Relaxed crystal structures

Na3Sc2IrO6 (C2/m), relaxed in r2SCAN:
{"group": "C2/m", "cell": {"a": 5.374, "b": 9.295, "c": 5.699, "beta": 108.21}, "sites": [["Na", "2a", 0, 0, 0], ["Na", "4g", 0, 0.3377, 0], ["Sc", "4h", 0, 0.167, 0.5], ["Ir", "2d", 0, 0.5, 0.5], ["O", "4i", 0.2353, 0, 0.7098], ["O", "8j", 0.2373, 0.3329, 0.7109]]}

NaGeSbO5 (C2/c), relaxed in r2SCAN:
{"group": "C2/c", "cell": {"a": 6.742, "b": 8.904, "c": 7.248, "beta": 114.75}, "sites": [["Na", "4e", 0, 0.3331, 0.25], ["Ge", "4e", 0, 0.686, 0.25], ["Sb", "4a", 0, 0, 0], ["O", "4e", 0, 0.0785, 0.25], ["O", "8f", 0.1097, 0.2023, 0.6161], ["O", "8f", 0.192, 0.4368, 0.9213]]}

NaGeBO4 (I-4), relaxed in r2SCAN:
{"group": "I-4", "cell": {"a": 4.811, "c": 6.89}, "sites": [["Na", "2a", 0, 0, 0], ["Ge", "2b", 0, 0, 0.5], ["B", "2c", 0, 0.5, 0.25], ["O", "8g", 0.1333, 0.2776, 0.3647]]}
